Relaxed point defects in Ba8Pt5 (Amm2)

Each is one defect in a periodic cell, named by the atoms that it adds and removes. Nearby atoms may have rearranged, and its site needn't be the most stable one. Unless it was free, the lattice is the bulk crystal's, which may come from another functional.

One interstitial H atom (Ba24HPt15), relaxed in r2SCAN with the lattice free:
40
Lattice="0 0.0097 8.8526 0 -11.455 13.2665 13.4954 0 0" pbc="T T T"
Ba 2.262 -0.013 3.34
Ba 11.237 -0.013 3.34
Ba 0.002 -2.387 5.66
Ba 4.526 -2.366 5.693
Ba 8.973 -2.366 5.693
Pt 2.243 -4.911 5.867
Pt 6.749 -4.886 5.924
Pt 11.256 -4.911 5.867
Pt 2.267 -0.08 6.574
Pt 11.232 -0.08 6.574
Ba 4.504 -6.237 7.733
Ba 8.995 -6.237 7.733
Ba 0.002 -6.191 7.761
Ba 6.749 -3.392 9.436
Ba 2.241 -3.291 9.371
Ba 11.258 -3.291 9.371
Pt 2.283 -6.439 10.207
Pt 11.216 -6.439 10.207
Pt 6.749 -6.542 10.369
Pt 0.002 -2.077 11.142
Pt 4.508 -2.106 11.165
Pt 8.991 -2.106 11.165
Ba 0.002 -5.301 12.103
Ba 4.462 -5.173 12.144
Ba 9.037 -5.173 12.144
H 0.002 -8.4 12.614
Ba 4.512 -11.425 13.242
Ba 8.987 -11.425 13.242
Ba 0.002 -11.25 13.219
Ba 6.749 -8.004 13.823
Ba 2.193 -8.025 13.914
Ba 11.305 -8.025 13.914
Pt 4.523 -9.298 15.615
Pt 8.976 -9.298 15.615
Pt 0.002 -9.29 15.794
Ba 6.749 -11.416 16.576
Ba 4.502 -9.063 18.967
Ba 8.997 -9.063 18.967
Ba 0.002 -9.044 19.012
Pt 6.749 -11.419 19.807
